Relaxed structures: monolayer GaS on Hf(0001)

The learned potential PET-MAD placed the sheet on the contact. DFT then relaxed the sheet and the contact's outer planes.

The sheet on a slab of the contact (Ga14Hf36S14), relaxed in r2SCAN+rVV10:
64
Lattice="-1.788 9.2905 0 -7.1519 -6.1937 0 0 0 28.861" pbc="T T F"
Hf -6.556 -4.473 7.051
Hf -4.172 -2.409 7.051
Hf -7.152 -1.376 7.051
Hf -1.788 -0.344 7.051
Hf -4.768 0.688 7.051
Hf -7.748 1.72 7.051
Hf -2.384 2.753 7.051
Hf -5.364 3.785 7.051
Hf -2.98 5.85 7.051
Hf -4.768 -4.129 9.429
Hf -2.384 -2.065 9.429
Hf -5.364 -1.032 9.429
Hf 0 0 9.429
Hf -2.98 1.032 9.429
Hf -5.96 2.065 9.429
Hf -0.596 3.097 9.429
Hf -3.576 4.129 9.429
Hf -1.192 6.194 9.429
Hf -6.556 -4.473 12.061
Hf -4.172 -2.409 12.061
Hf -7.152 -1.376 12.061
Hf -1.788 -0.344 12.061
Hf -4.768 0.688 12.061
Hf -7.748 1.72 12.061
Hf -2.384 2.753 12.061
Hf -5.364 3.785 12.061
Hf -2.98 5.85 12.061
Hf -5.324 -1.098 14.428
Hf -5.959 2.128 14.441
Hf -8.332 0.004 14.55
Hf -0.016 0.026 14.512
Hf -3.018 1.034 14.485
Hf -0.589 3.059 14.497
Hf -4.836 -4.168 14.649
Hf -3.588 4.209 14.576
Hf -4.172 7.184 14.61
S -6.393 0.346 16.091
S -4.293 -2.31 16.385
S -5.281 3.572 16.381
S -1.709 4.33 16.392
S -2.246 7.707 16.433
S -6.687 -4.523 16.518
S -2.721 0.924 16.956
Ga -3.801 5.851 17.237
Ga -1.398 2.573 17.974
Ga -8.219 2.884 18.098
Ga -6.668 0.135 18.338
Ga -5.769 2.588 18.438
Ga -5.173 -1.877 18.485
Ga -4.202 0.554 18.606
Ga -3.781 6.221 19.96
Ga -0.066 0.04 20.427
Ga -1.818 3.032 20.434
Ga -5.375 -2.995 20.613
Ga -7.225 0.107 20.712
Ga -5.371 3.186 20.739
Ga -3.625 0.133 20.858
S -1.99 5.195 21.218
S -1.799 -1.134 21.408
S -7.178 -4.102 21.556
S -5.315 5.321 21.562
S -7.265 2.171 21.73
S -5.484 -0.957 21.834
S -3.521 2.239 21.857

The sheet on a slab of the contact (Ga14Hf45S14), relaxed in r2SCAN+rVV10:
73
Lattice="-1.788 9.2905 0 -7.1519 -6.1937 0 0 0 30.9639" pbc="T T F"
Hf -4.768 -4.129 7.091
Hf -2.384 -2.065 7.091
Hf -5.364 -1.032 7.091
Hf 0 0 7.091
Hf -2.98 1.032 7.091
Hf -5.96 2.065 7.091
Hf -0.596 3.097 7.091
Hf -3.576 4.129 7.091
Hf -1.192 6.194 7.091
Hf -6.556 -4.473 9.475
Hf -4.172 -2.409 9.475
Hf -7.152 -1.376 9.475
Hf -1.788 -0.344 9.475
Hf -4.768 0.688 9.475
Hf -7.748 1.72 9.475
Hf -2.384 2.753 9.475
Hf -5.364 3.785 9.475
Hf -2.98 5.85 9.475
Hf -4.768 -4.129 12.058
Hf -2.384 -2.065 12.058
Hf -5.364 -1.032 12.058
Hf 0 0 12.058
Hf -2.98 1.032 12.058
Hf -5.96 2.065 12.058
Hf -0.596 3.097 12.058
Hf -3.576 4.129 12.058
Hf -1.192 6.194 12.058
Hf -6.556 -4.473 14.604
Hf -4.172 -2.409 14.604
Hf -7.152 -1.376 14.604
Hf -1.788 -0.344 14.604
Hf -4.768 0.688 14.604
Hf -7.748 1.72 14.604
Hf -2.384 2.753 14.604
Hf -5.364 3.785 14.604
Hf -2.98 5.85 14.604
Hf -5.358 -1.028 17.039
Hf -5.996 2.113 17.03
Hf -8.908 3.043 17.041
Hf -2.973 1.042 17.084
Hf -0.598 3.068 17.066
Hf -3.589 4.14 17.095
Hf -6.563 5.141 17.061
Hf -1.226 6.23 17.067
Hf -4.137 7.243 17.103
S -5.991 -2.721 18.785
S -3.614 -0.666 18.78
S -6.539 0.39 18.784
S -1.091 1.296 18.858
S -4.228 2.414 18.919
S -1.778 4.466 18.875
S -4.762 5.519 18.859
Ga -7.318 3.186 19.435
Ga -2.204 8.029 19.834
Ga -2.33 2.667 20.283
Ga -4.87 -3.977 20.385
Ga -8.145 -0.19 20.514
Ga -4.909 0.585 20.676
Ga -2.53 -2.139 20.764
Ga -1.97 8.628 22.359
Ga -5.505 2.427 22.469
Ga -5.321 -3.596 22.721
Ga -7.2 -0.642 22.729
Ga -3.63 -0.62 22.722
Ga -2.024 2.555 22.74
Ga -3.699 5.709 22.752
S -7.253 -4.716 23.363
S -7.342 1.51 23.606
S -5.437 4.476 23.721
S -3.71 1.469 23.81
S -1.91 4.586 23.78
S -5.44 -1.618 23.872
S -1.802 -1.523 23.894
